Relaxed crystal structures

BaAl2TeO6 (P4mm), relaxed in r2SCAN:
{"group": "P4mm", "cell": {"a": 5.471, "c": 3.817}, "sites": [["Ba", "1a", 0, 0, 0], ["Al", "2c", 0.5, 0, 0.4748], ["Te", "1b", 0.5, 0.5, 0.7724], ["O", "2c", 0.5, 0, 0.9915], ["O", "4d", 0.2685, 0.2685, 0.5125]]}

BaAl2TeO6 (P1), relaxed in r2SCAN:
{"group": "P1", "cell": {"a": 5.491, "b": 5.376, "c": 7.212, "alpha": 81.95, "beta": 115.05, "gamma": 120.18}, "sites": [["Ba", "1a", 0.117, 0.041, 0.226], ["Al", "1a", 0.3107, 0.6868, 0.0106], ["Al", "1a", 0.5611, 0.3327, 0.876], ["Te", "1a", 0.6812, 0.7391, 0.5633], ["O", "1a", 0.3665, 0.4111, -0.0246], ["O", "1a", 0.5731, 0.0229, -0.0299], ["O", "1a", -0.0666, 0.6337, -0.0826], ["O", "1a", 0.387, 0.7007, 0.2816], ["O", "1a", 0.9328, 0.682, 0.4926], ["O", "1a", 0.413, 0.3507, 0.6001]]}

BaAl2TeO6 (Pm), relaxed in r2SCAN:
{"group": "Pm", "cell": {"a": 5.552, "b": 5.731, "c": 9.451, "beta": 97}, "sites": [["Ba", "1a", 0, 0, 0], ["Ba", "1b", 0.0731, 0.5, 0.3633], ["Al", "1a", 0.1882, 0, 0.7046], ["Al", "1b", 0.163, 0.5, 0.7203], ["Al", "2c", 0.6554, 0.2482, 0.6182], ["Te", "1a", 0.5447, 0, 0.2893], ["Te", "1b", 0.6119, 0.5, 0.9432], ["O", "1a", 0.2055, 0, 0.2758], ["O", "1a", 0.4345, 0, 0.6065], ["O", "1a", 0.8856, 0, 0.6181], ["O", "1b", 0.4148, 0.5, 0.6127], ["O", "1b", 0.8811, 0.5, 0.6096], ["O", "1b", 0.8895, 0.5, 0.0824], ["O", "2c", 0.2038, 0.2442, 0.8172], ["O", "2c", 0.624, 0.2589, 0.4031], ["O", "2c", 0.7037, 0.2586, 0.8284]]}

BaAl2TeO6 (P-1), relaxed in r2SCAN:
{"group": "P-1", "cell": {"a": 6.358, "b": 5.857, "c": 33.666, "alpha": 87.17, "beta": 87.22, "gamma": 61.34}, "sites": [["Al", "2i", 0.106, 0.0412, 0.1122], ["Al", "2i", 0.1046, 0.5394, 0.1168], ["Al", "2i", 0.6127, 0.3016, 0.0555], ["Al", "2i", 0.6167, 0.7996, 0.0558], ["Al", "2i", 0.6014, 0.0347, 0.1414], ["Al", "2i", 0.6, 0.5338, 0.1412], ["Al", "2i", 0.1361, 0.3008, 0.0307], ["Al", "2i", 0.1351, 0.7983, 0.0306], ["O", "2i", 0.3791, 0.3967, 0.1427], ["O", "2i", 0.3611, 0.9061, 0.1434], ["O", "2i", 0.3446, 0.4425, 0.0296], ["O", "2i", 0.3428, 0.943, 0.0311], ["O", "2i", 0.6133, 0.0436, 0.0847], ["O", "2i", 0.6134, 0.5427, 0.0846], ["O", "2i", 0.1049, 0.3043, 0.086], ["O", "2i", 0.1051, 0.793, 0.0862], ["O", "2i", 0.8375, 0.1648, 0.1428], ["O", "2i", 0.8204, 0.6718, 0.1422], ["O", "2i", 0.8894, 0.1719, 0.0266], ["O", "2i", 0.8896, 0.6737, 0.0261], ["Ba", "2i", 0.0721, 0.0091, 0.208], ["Te", "2i", 0.7214, 0.6845, 0.2328], ["O", "2i", 0.6195, 0.0034, 0.203], ["O", "2i", 0.5879, 0.5236, 0.2025], ["O", "2i", 0.0463, 0.4939, 0.2187], ["Ba", "2i", 0.3828, 0.3449, 0.2693], ["Te", "2i", 0.0308, -0.0039, 0.3185], ["O", "2i", 0.3057, 0.9125, 0.285], ["O", "2i", 0.8106, 0.2958, 0.2897], ["O", "2i", 0.9478, 0.7649, 0.2958], ["Ba", "2i", 0.68, 0.6594, 0.3539], ["Te", "2i", 0.3967, 0.2919, 0.402], ["O", "2i", 0.7065, 0.101, 0.3786], ["O", "2i", 0.2876, 0.5918, 0.3694], ["O", "2i", 0.2474, 0.142, 0.3746], ["Ba", "2i", 0.0623, -0.0472, 0.435], ["Te", "2i", 0.7018, 0.6148, 0.4788], ["O", "2i", 1.0009, 0.5167, 0.4524], ["O", "2i", 0.5391, 0.6736, 0.4312], ["O", "2i", 0.7507, 0.2774, 0.4912]]}

BaAl2TeO6 (P-1), relaxed in r2SCAN:
{"group": "P-1", "cell": {"a": 4.738, "b": 5.85, "c": 41.444, "alpha": 86.59, "beta": 86.44, "gamma": 89.56}, "sites": [["Al", "2i", 0.7334, 0.8753, -0.0037], ["Al", "2i", 0.732, 0.3743, -0.0021], ["Al", "2i", 0.8631, 0.101, 0.0683], ["Al", "2i", 0.8423, 0.6043, 0.0648], ["Al", "2i", 0.3549, 0.8467, 0.1117], ["Al", "2i", 0.3565, 0.3263, 0.11], ["Al", "2i", 0.8424, 0.0685, 0.1521], ["Al", "2i", 0.8818, 0.5818, 0.1297], ["O", "2i", 0.9106, 0.1153, 0.0257], ["O", "2i", 0.9107, 0.6188, 0.0236], ["O", "2i", 0.4049, 0.8631, 0.0231], ["O", "2i", 0.4027, 0.3689, 0.0238], ["O", "2i", 0.6804, 0.8436, 0.0826], ["O", "2i", 0.6805, 0.3501, 0.0817], ["O", "2i", 0.1714, 0.093, 0.091], ["O", "2i", 0.1324, 0.5921, 0.0933], ["O", "2i", 0.519, 0.0794, 0.1345], ["O", "2i", 0.5135, 0.5734, 0.1336], ["O", "2i", 0.0361, 0.8195, 0.1452], ["O", "2i", 0.0337, 0.3249, 0.1446], ["O", "2i", 0.7737, 0.0945, 0.1953], ["O", "2i", 0.7684, 0.6051, 0.2088], ["Te", "2i", 0.7974, 0.8716, 0.2301], ["O", "2i", 0.1865, 0.8686, 0.2338], ["Ba", "2i", 0.2905, 0.4117, 0.1986], ["O", "2i", 0.7896, 0.5819, 0.3041], ["O", "2i", 0.7857, 0.0963, 0.3096], ["Te", "2i", 0.7713, 0.3351, 0.2775], ["O", "2i", 0.3823, 0.3372, 0.272], ["Ba", "2i", 0.2803, 0.8404, 0.3044], ["O", "2i", 0.2537, 0.0554, 0.3644], ["O", "2i", 0.2528, 0.5745, 0.363], ["Te", "2i", 0.2685, 0.7986, 0.3931], ["O", "2i", 0.657, 0.7903, 0.3991], ["Ba", "2i", 0.7619, 0.3148, 0.3668], ["O", "2i", 0.2673, 0.5035, 0.4721], ["O", "2i", 0.2671, 0.0219, 0.4718], ["Te", "2i", 0.2523, 0.2762, 0.4425], ["O", "2i", 0.8639, 0.2813, 0.4363], ["Ba", "2i", 0.759, 0.7628, 0.4685]]}

BaAl2TeO6 (P-1), relaxed in r2SCAN:
{"group": "P-1", "cell": {"a": 5.366, "b": 5.776, "c": 38.093, "alpha": 91.74, "beta": 91.41, "gamma": 89.94}, "sites": [["Al", "2i", 0.1465, 0.1459, 0.1038], ["Al", "2i", 0.1465, 0.6455, 0.1017], ["Al", "2i", 0.6391, 0.1353, 0.0519], ["Al", "2i", 0.6389, 0.6353, 0.0515], ["Al", "2i", 0.6528, 0.3976, 0.1282], ["Al", "2i", 0.6523, 0.9037, 0.1283], ["Al", "2i", 0.1486, 0.3795, 0.0274], ["Al", "2i", 0.1493, 0.8815, 0.0274], ["O", "2i", 0.4208, 0.1514, 0.1295], ["O", "2i", 0.4155, 0.6508, 0.1296], ["O", "2i", 0.3627, 0.1306, 0.0273], ["O", "2i", 0.3605, 0.6302, 0.0276], ["O", "2i", 0.6464, 0.3917, 0.0779], ["O", "2i", 0.6463, 0.8893, 0.0779], ["O", "2i", 0.1364, 0.3877, 0.0769], ["O", "2i", 0.1367, 0.8932, 0.0769], ["O", "2i", 0.8839, 0.1507, 0.1301], ["O", "2i", 0.8879, 0.6508, 0.1298], ["O", "2i", 0.8983, 0.1297, 0.0236], ["O", "2i", 0.8987, 0.6298, 0.0236], ["O", "2i", 0.6625, 0.4196, 0.1811], ["O", "2i", 0.6583, 0.9031, 0.181], ["Te", "2i", 0.6871, 0.1669, 0.2103], ["O", "2i", 0.0291, 0.1654, 0.2211], ["Ba", "2i", 0.1618, 0.6602, 0.1896], ["Te", "2i", 0.6787, 0.6882, 0.2668], ["O", "2i", 0.3379, 0.6318, 0.2587], ["O", "2i", 0.6644, 0.9481, 0.2969], ["O", "2i", 0.7533, 0.465, 0.2997], ["Ba", "2i", 0.202, 0.2143, 0.2918], ["Te", "2i", 0.2416, 0.2133, 0.3867], ["O", "2i", 0.5787, 0.1567, 0.3972], ["O", "2i", 0.2688, 0.4518, 0.3552], ["O", "2i", 0.1737, 0.9705, 0.3545], ["Ba", "2i", 0.7001, 0.7342, 0.3612], ["Te", "2i", 0.2145, 0.7161, 0.4398], ["O", "2i", 0.8724, 0.6775, 0.4302], ["O", "2i", 0.2136, 0.9729, 0.4706], ["O", "2i", 0.2618, 0.4854, 0.4725], ["Ba", "2i", 0.7577, 0.2459, 0.4656]]}

BaAl2TeO6 (P-1), relaxed in r2SCAN:
{"group": "P-1", "cell": {"a": 4.799, "b": 5.311, "c": 43.255, "alpha": 86.15, "beta": 95.71, "gamma": 90.31}, "sites": [["Al", "2i", 0.0223, 0.3022, 0.024], ["Al", "2i", 0.0496, 0.7233, 0.0557], ["Al", "2i", 0.5488, 0.2233, 0.0557], ["Al", "2i", 0.5214, 0.8022, 0.024], ["Al", "2i", 0.5946, 0.8272, 0.1038], ["Al", "2i", 0.6063, 0.2464, 0.1352], ["Al", "2i", 0.1279, 0.7363, 0.1352], ["Al", "2i", 0.0915, 0.3246, 0.1042], ["O", "2i", 0.3415, 0.5123, 0.0397], ["O", "2i", 0.9032, 0.3652, 0.0646], ["O", "2i", 0.8601, 0.6591, 0.0156], ["O", "2i", 0.2293, 0.0129, 0.0397], ["O", "2i", 0.6678, 0.1593, 0.0156], ["O", "2i", 0.7116, 0.8647, 0.0644], ["O", "2i", 0.9118, 0.0376, 0.1208], ["O", "2i", 0.4722, 0.895, 0.1436], ["O", "2i", 0.4303, 0.1847, 0.0949], ["O", "2i", 0.7999, 0.5379, 0.121], ["O", "2i", 0.2377, 0.6891, 0.0947], ["O", "2i", 0.2843, 0.4018, 0.143], ["O", "2i", 1.0474, 0.7508, 0.1766], ["O", "2i", 0.7266, 0.2033, 0.1786], ["Te", "2i", 0.7174, 0.8506, 0.1921], ["O", "2i", -0.0863, -0.069, 0.2304], ["Ba", "2i", 0.2318, 0.3092, 0.2031], ["O", "2i", 0.8615, 0.6156, 0.2994], ["O", "2i", 0.8688, 0.114, 0.2992], ["Te", "2i", 0.8132, 0.3807, 0.2695], ["O", "2i", 0.4167, 0.3751, 0.2642], ["Ba", "2i", 0.3544, 0.8639, 0.2981], ["O", "2i", 0.4111, 0.5795, 0.3555], ["O", "2i", 0.4108, 0.0844, 0.3555], ["Te", "2i", 0.488, 0.8165, 0.3848], ["O", "2i", 0.8803, 0.8173, 0.3859], ["Ba", "2i", 0.9174, 0.3328, 0.3552], ["O", "2i", 0.2239, 0.5192, 0.4708], ["O", "2i", 0.2242, 0.0135, 0.4706], ["Te", "2i", 0.1436, 0.2826, 0.4415], ["O", "2i", 0.7522, 0.2814, 0.4414], ["Ba", "2i", 0.7183, 0.7652, 0.4726]]}

BaAl2TeO6 (Pc), relaxed in r2SCAN:
{"group": "Pc", "cell": {"a": 5.189, "b": 4.918, "c": 10.437, "beta": 90.14}, "sites": [["Ba", "2a", 0.75, 0.4877, 0.35], ["Te", "2a", 0.2362, 0.5889, 0.5768], ["Al", "2a", 0.2548, 0.0367, 0.35], ["Al", "2a", 0.7508, 0.0287, 0.6371], ["O", "2a", 0.0322, 0.1153, 0.2185], ["O", "2a", 0.5386, 0.9508, 0.2718], ["O", "2a", 0.2864, 0.3641, 0.4213], ["O", "2a", 0.067, 0.8334, 0.4597], ["O", "2a", 0.5401, 0.8329, 0.5357], ["O", "2a", 0.8575, 0.3584, 0.5945]]}

BaAl2TeO6 (Pmn21), relaxed in r2SCAN:
{"group": "Pmn2_1", "cell": {"a": 9.317, "b": 8.812, "c": 5.085}, "sites": [["Ba", "2a", 0, 0.2277, 0], ["Al", "4b", 0.1618, 0.9508, 0.4847], ["Te", "2a", 0, 0.6862, 0.1546], ["O", "2a", 0, 0.0158, 0.6156], ["O", "2a", 0, 0.4856, 0.2425], ["O", "4b", 0.151, 0.7566, 0.3711], ["O", "4b", 0.1973, 0.0593, 0.2057]]}

BaAl2TeO6 (P-1), relaxed in r2SCAN:
{"group": "P-1", "cell": {"a": 5.315, "b": 5.375, "c": 13.212, "alpha": 90.7, "beta": 85.93, "gamma": 60.85}, "sites": [["Ba", "1a", 0, 0, 0], ["Ba", "1f", 0.5, 0, 0.5], ["Al", "2i", 0.3047, 0.3457, 0.1715], ["Al", "2i", 0.6378, 0.6946, 0.1698], ["Te", "2i", 0.8928, 0.2901, 0.3328], ["O", "2i", 0.9884, 0.6118, 0.1289], ["O", "2i", 0.594, 0.4016, 0.1417], ["O", "2i", 0.3806, 0.0092, 0.126], ["O", "2i", 0.2348, 0.3211, 0.3094], ["O", "2i", 0.6359, 0.6809, 0.31], ["O", "2i", 0.855, 0.3133, 0.4722]]}

BaAl2TeO6 (P-1), relaxed in r2SCAN:
{"group": "P-1", "cell": {"a": 5.452, "b": 5.725, "c": 37.878, "alpha": 86.94, "beta": 91.84, "gamma": 89.31}, "sites": [["Al", "2i", 0.1496, 0.0876, 0.1047], ["Al", "2i", 0.1499, 0.5883, 0.1026], ["Al", "2i", 0.6396, 0.1056, 0.0515], ["Al", "2i", 0.6394, 0.6058, 0.051], ["Al", "2i", 0.658, 0.3261, 0.1284], ["Al", "2i", 0.6559, 0.8314, 0.1285], ["Al", "2i", 0.1478, 0.364, 0.0277], ["Al", "2i", 0.1486, 0.866, 0.0277], ["O", "2i", 0.4263, 0.0813, 0.1296], ["O", "2i", 0.4212, 0.579, 0.13], ["O", "2i", 0.3619, 0.1137, 0.0274], ["O", "2i", 0.3598, 0.6131, 0.0276], ["O", "2i", 0.6498, 0.3476, 0.0779], ["O", "2i", 0.6492, 0.8446, 0.0779], ["O", "2i", 0.1381, 0.3448, 0.0774], ["O", "2i", 0.1391, 0.8501, 0.0774], ["O", "2i", 0.8877, 0.0752, 0.1305], ["O", "2i", 0.8939, 0.5772, 0.1306], ["O", "2i", 0.8992, 0.1169, 0.0237], ["O", "2i", 0.8998, 0.6173, 0.0237], ["O", "2i", 0.6543, 0.8013, 0.1814], ["O", "2i", 0.674, 0.318, 0.1816], ["Te", "2i", 0.7071, 0.0472, 0.2104], ["O", "2i", 0.051, 0.0128, 0.2171], ["Ba", "2i", 0.1723, 0.5588, 0.1914], ["Ba", "2i", 0.2174, 0.0056, 0.2805], ["Te", "2i", 0.6994, 0.5234, 0.2916], ["O", "2i", 0.7911, 0.832, 0.3032], ["O", "2i", 0.947, 0.4291, 0.2634], ["O", "2i", 0.4455, 0.6079, 0.26], ["Ba", "2i", 0.7493, -0.0241, 0.3651], ["Te", "2i", 0.2482, 0.4656, 0.3767], ["O", "2i", 0.9245, 0.5477, 0.3886], ["O", "2i", 0.3311, 0.715, 0.347], ["O", "2i", 0.1789, 0.2229, 0.3476], ["Ba", "2i", 0.7741, 0.5149, 0.4513], ["Te", "2i", 0.2629, -0.0285, 0.4604], ["O", "2i", 0.1917, 0.6784, 0.4825], ["O", "2i", -0.0391, 0.0447, 0.4383], ["O", "2i", 0.4558, 0.8584, 0.4257]]}

BaAl2TeO6 (P212121), relaxed in r2SCAN:
{"group": "P2_12_12_1", "cell": {"a": 8.17, "b": 8.721, "c": 9.069}, "sites": [["Ba", "4a", 0.0099, 0.0839, 0.1701], ["Al", "4a", 0.0353, 0.3938, 0.9351], ["Al", "4a", 0.1954, 0.6396, 0.7101], ["Te", "4a", 0.1903, 0.2262, 0.5422], ["O", "4a", 0.036, 0.7091, 0.604], ["O", "4a", 0.1021, 0.7852, 0.1227], ["O", "4a", 0.1221, 0.382, 0.1112], ["O", "4a", 0.1445, 0.0149, 0.5551], ["O", "4a", 0.1747, 0.4721, 0.8119], ["O", "4a", 0.2449, 0.7884, 0.8422]]}
